Relaxed structures: P63/mcm Hf5Si3(10-10) on P4/mmm NbRu(101)

1 cell of Hf5Si3(10-10) on 3 of NbRu(101), with [0001] along [1-1-1]; the film is strained by +1.9% and −4.7% in the plane and +1.2% along its normal. The learned potential PET-MAD placed the film on the substrate, for up to three pairs of terminations. DFT then relaxed up to 6 Å on each side of the interface, with the rest of the substrate held and the rest of the film rigid, and the same atoms of each slab alone.

The interface (20 Hf, 18 Nb, 18 Ru and 12 Si atoms), relaxed in r2SCAN+rVV10:
68
Lattice="3.0387 4.559 0 -6.0773 4.559 0 0 0 40.32" pbc="T T F"
Nb -3.038 3.106 7.433
Nb 0.001 3.106 7.433
Nb -3.038 7.665 7.433
Ru -4.551 5.391 7.666
Ru -1.513 5.391 7.666
Ru 1.526 5.391 7.666
Ru -1.52 3.11 9.65
Ru 1.518 3.11 9.65
Ru -1.52 7.669 9.65
Nb 0.002 0.823 9.737
Nb -3.036 5.382 9.737
Nb 0.002 5.382 9.737
Nb -3.039 3.042 11.982
Nb 0 3.042 11.982
Ru -4.558 5.322 11.982
Ru -1.519 5.322 11.982
Ru 1.519 5.322 11.982
Nb -3.039 7.601 11.982
Ru 1.515 3.042 14.079
Ru -1.522 3.052 14.071
Ru -1.524 7.601 14.078
Nb 0.004 0.703 14.346
Nb -3.035 5.276 14.394
Nb 0.004 5.287 14.383
Nb -0.031 2.478 16.33
Nb -3.073 2.497 16.381
Nb -3.049 7.049 16.387
Ru 1.495 4.706 16.649
Ru -4.566 4.715 16.664
Ru -1.543 4.712 16.673
Ru -1.498 2.401 18.686
Ru 1.44 2.411 18.687
Nb 0.005 0.09 18.773
Nb -0.054 4.753 18.78
Ru -1.547 6.972 18.849
Nb -3.065 4.7 18.865
Si -2.814 2.513 20.676
Si -3.319 6.889 20.675
Hf -0.032 2.424 21.069
Hf 1.492 4.7 21.197
Hf -4.576 4.282 21.544
Hf -1.561 5.128 21.556
Hf -2.462 2.406 23.341
Hf -3.668 6.997 23.34
Si -0.09 0.875 23.377
Si 0.037 3.969 23.379
Hf -4.581 4.176 25.115
Hf -1.542 5.227 25.121
Hf -0.024 2.422 25.648
Hf 1.495 4.701 25.6
Si -2.657 2.655 26.051
Si -3.468 6.748 26.05
Si -0.429 4.471 27.547
Si -5.697 4.933 27.545
Hf -3.064 4.7 27.947
Hf -1.545 6.98 27.97
Hf -1.543 1.896 28.489
Hf 1.496 2.949 28.487
Si -3.151 3.091 30.246
Hf -5.46 4.691 30.201
Hf -0.673 4.71 30.203
Si -2.978 6.312 30.248
Hf -1.554 1.901 32.053
Hf 1.5 2.942 32.054
Hf -3.068 4.701 32.489
Hf -1.547 6.981 32.532
Si -0.43 4.513 32.916
Si -5.702 4.889 32.916

The strained slab of P63/mcm Hf5Si3(10-10) alone (20 Hf and 12 Si atoms), relaxed in r2SCAN+rVV10:
32
Lattice="3.0387 4.559 0 -6.0773 4.559 0 0 0 25.6" pbc="T T F"
Si -2.649 2.626 6.669
Si -3.474 6.8 6.669
Hf 1.496 4.713 7.024
Hf -0.023 2.433 7.132
Hf -4.573 4.179 7.585
Hf -1.551 5.246 7.585
Si -0.124 0.795 9.335
Si 0.078 4.071 9.335
Hf -2.413 2.422 9.378
Hf -3.71 7.002 9.378
Hf -4.587 4.196 11.118
Hf -1.536 5.229 11.118
Hf -0.023 2.433 11.6
Hf 1.496 4.712 11.616
Si -2.656 2.666 12.054
Si -3.467 6.758 12.053
Si -5.696 4.944 13.548
Si -0.427 4.482 13.55
Hf -3.062 4.711 13.95
Hf -1.543 6.991 13.973
Hf -1.541 1.907 14.492
Hf 1.497 2.96 14.49
Si -3.149 3.102 16.249
Hf -5.459 4.702 16.204
Hf -0.671 4.721 16.206
Si -2.976 6.322 16.251
Hf -1.552 1.912 18.056
Hf 1.501 2.952 18.057
Hf -3.067 4.712 18.492
Hf -1.545 6.992 18.535
Si -0.428 4.524 18.919
Si -5.7 4.9 18.919

The interface (20 Hf, 18 Nb, 18 Ru and 12 Si atoms), relaxed in r2SCAN+rVV10:
68
Lattice="3.0387 4.559 0 -6.0773 4.559 0 0 0 38.4" pbc="T T F"
Nb -3.038 3.106 6.525
Nb 0.001 3.106 6.525
Nb -3.038 7.665 6.525
Ru -4.551 5.391 6.758
Ru -1.513 5.391 6.758
Ru 1.526 5.391 6.758
Ru -1.52 3.11 8.741
Ru 1.518 3.11 8.741
Ru -1.52 7.669 8.741
Nb 0.002 0.823 8.829
Nb -3.036 5.382 8.829
Nb 0.002 5.382 8.829
Nb -3.039 3.042 11.074
Nb 0 3.042 11.074
Ru -4.558 5.322 11.074
Ru -1.519 5.322 11.074
Ru 1.519 5.322 11.074
Nb -3.039 7.601 11.074
Ru -1.488 3.16 13.186
Ru 1.524 2.908 13.348
Nb -3.117 5.228 13.314
Ru -1.532 7.503 13.288
Nb -0.121 0.727 13.429
Nb 0.18 5.287 13.383
Ru -1.507 5.214 15.351
Nb -2.814 2.701 15.525
Ru -4.566 5.059 15.563
Nb -3.034 7.396 15.587
Nb -0.118 2.797 15.72
Ru 1.543 4.88 15.835
Nb -2.799 4.807 17.544
Ru -1.438 7.206 17.6
Ru 1.597 2.625 17.817
Ru -1.42 2.325 17.922
Nb -5.812 4.824 18.117
Nb -0.187 4.832 18.18
Hf -2.976 6.546 19.93
Hf -2.924 3.075 19.964
Hf 0.082 2.501 20.331
Hf 1.597 4.774 20.505
Si -4.909 4.573 20.868
Si -1 5.046 20.858
Si -1.831 2.283 22.355
Si -4.102 7.28 22.353
Hf -1.448 7.081 22.745
Hf -2.959 4.797 22.768
Hf 0.063 0.762 23.338
Hf 0.089 4.264 23.322
Hf -2.114 2.523 25.037
Si -4.383 4.104 25.036
Si -1.528 5.489 25.036
Hf -3.797 7.066 25.035
Hf 0.088 0.771 26.784
Hf 0.079 4.263 26.785
Hf -2.956 4.797 27.293
Hf -1.436 7.075 27.317
Si -1.849 2.284 27.728
Si -4.06 7.311 27.728
Si -4.879 4.561 29.207
Si -1.032 5.032 29.204
Hf 0.083 2.518 29.616
Hf 1.602 4.797 29.625
Hf -2.949 3.066 30.21
Hf -2.962 6.527 30.208
Hf -5.242 4.816 31.795
Hf -0.669 4.778 31.794
Si -1.318 1.889 31.907
Si 1.486 3.151 31.908

The strained slab of P63/mcm Hf5Si3(10-10) alone (20 Hf and 12 Si atoms), relaxed in r2SCAN+rVV10:
32
Lattice="3.0387 4.559 0 -6.0773 4.559 0 0 0 25.6" pbc="T T F"
Hf -2.899 3.007 6.863
Hf -3.023 6.648 6.863
Hf 0.076 2.546 7.296
Hf 1.596 4.826 7.308
Si -4.877 4.579 7.608
Si -1.048 5.074 7.608
Si -1.828 2.327 9.218
Si -4.098 7.323 9.217
Hf -2.962 4.826 9.594
Hf -1.444 7.106 9.572
Hf 0.079 0.772 10.13
Hf 0.074 4.32 10.131
Hf -2.121 2.553 11.873
Si -4.39 4.134 11.872
Si -1.535 5.519 11.871
Hf -3.804 7.096 11.871
Hf 0.081 0.801 13.62
Hf 0.072 4.293 13.621
Hf -2.963 4.827 14.128
Hf -1.443 7.105 14.153
Si -1.856 2.314 14.563
Si -4.067 7.341 14.563
Si -4.886 4.59 16.042
Si -1.038 5.062 16.039
Hf 0.076 2.548 16.452
Hf 1.595 4.827 16.461
Hf -2.956 3.096 17.046
Hf -2.969 6.557 17.044
Hf -5.249 4.846 18.63
Hf -0.676 4.808 18.629
Si -1.325 1.919 18.743
Si 1.48 3.181 18.744

The interface (20 Hf, 18 Nb, 18 Ru and 12 Si atoms), relaxed in r2SCAN+rVV10:
68
Lattice="3.0387 4.559 0 -6.0773 4.559 0 0 0 38.4" pbc="T T F"
Nb -3.038 3.106 6.534
Nb 0.001 3.106 6.534
Nb -3.038 7.665 6.534
Ru -4.551 5.391 6.767
Ru -1.513 5.391 6.767
Ru 1.526 5.391 6.767
Nb 0.002 0.823 8.838
Ru -1.52 3.11 8.75
Ru 1.518 3.11 8.75
Nb -3.036 5.382 8.838
Nb 0.002 5.382 8.838
Ru -1.52 7.669 8.75
Nb -3.039 3.042 11.082
Nb 0 3.042 11.082
Ru -4.558 5.322 11.082
Ru -1.519 5.322 11.082
Ru 1.519 5.322 11.082
Nb -3.039 7.601 11.082
Nb -3.05 4.77 13.233
Nb -0.015 4.761 13.235
Nb -0.011 0.211 13.257
Ru -1.515 2.444 13.475
Ru 1.516 2.468 13.469
Ru -1.538 7.029 13.473
Nb -3.047 2.446 15.525
Nb 0.011 2.484 15.594
Ru -4.563 4.745 15.646
Ru -1.53 4.717 15.589
Nb -3.068 6.963 15.596
Ru 1.501 4.686 15.653
Ru -1.557 2.515 17.579
Ru -1.5 6.947 17.577
Nb -0.006 0.172 17.923
Ru 1.512 2.449 17.889
Nb -3.018 4.604 18.097
Nb -0.035 4.853 18.097
Hf -0.933 2.378 20.048
Si 1.525 3.913 20.015
Si -4.572 5.556 20.017
Hf -2.113 7.088 20.047
Hf -3.025 4.224 21.756
Hf -0.02 5.247 21.757
Hf -0.003 0.177 22.203
Hf 1.516 2.456 22.322
Si -1.133 2.672 22.725
Si -1.911 6.802 22.725
Si 1.126 4.527 24.195
Si -4.17 4.95 24.194
Hf -1.522 4.738 24.617
Hf -3.042 2.459 24.651
Hf -0.006 1.927 25.148
Hf -3.038 7.549 25.149
Si -1.614 3.151 26.897
Hf -3.883 4.728 26.896
Hf 0.839 4.744 26.898
Si -1.43 6.325 26.897
Hf -0.007 1.939 28.622
Hf -3.04 7.536 28.623
Hf -3.044 2.458 29.175
Hf -1.524 4.738 29.212
Si 1.127 4.501 29.542
Si -4.173 4.976 29.54
Si -1.13 2.687 31.162
Si -1.91 6.791 31.168
Hf 1.518 2.455 31.435
Hf -0.004 0.179 31.481
Hf -3.096 4.284 31.911
Hf 0.051 5.191 31.912

The strained slab of P63/mcm Hf5Si3(10-10) alone (20 Hf and 12 Si atoms), relaxed in r2SCAN+rVV10:
32
Lattice="3.0387 4.559 0 -6.0773 4.559 0 0 0 25.6" pbc="T T F"
Si 1.636 4.093 6.832
Si -4.676 5.435 6.831
Hf -0.775 2.481 6.959
Hf -2.265 7.046 6.962
Hf -3.04 4.221 8.548
Hf -0.002 5.305 8.551
Hf 0.001 0.205 9.104
Hf 1.52 2.484 9.131
Si -1.12 2.718 9.556
Si -1.92 6.809 9.56
Si 1.113 4.536 11.026
Si -4.149 4.991 11.024
Hf -1.519 4.761 11.448
Hf -3.04 2.483 11.475
Hf -0.003 1.952 11.978
Hf -3.036 7.574 11.979
Si -1.611 3.176 13.727
Hf -3.881 4.753 13.727
Hf 0.842 4.769 13.728
Si -1.427 6.35 13.728
Hf -0.004 1.965 15.452
Hf -3.038 7.561 15.453
Hf -3.041 2.483 16.005
Hf -1.521 4.763 16.042
Si 1.129 4.527 16.372
Si -4.17 5.001 16.37
Si -1.128 2.712 17.992
Si -1.908 6.816 17.998
Hf -0.002 0.204 18.312
Hf 1.521 2.48 18.265
Hf -3.093 4.31 18.741
Hf 0.053 5.217 18.742
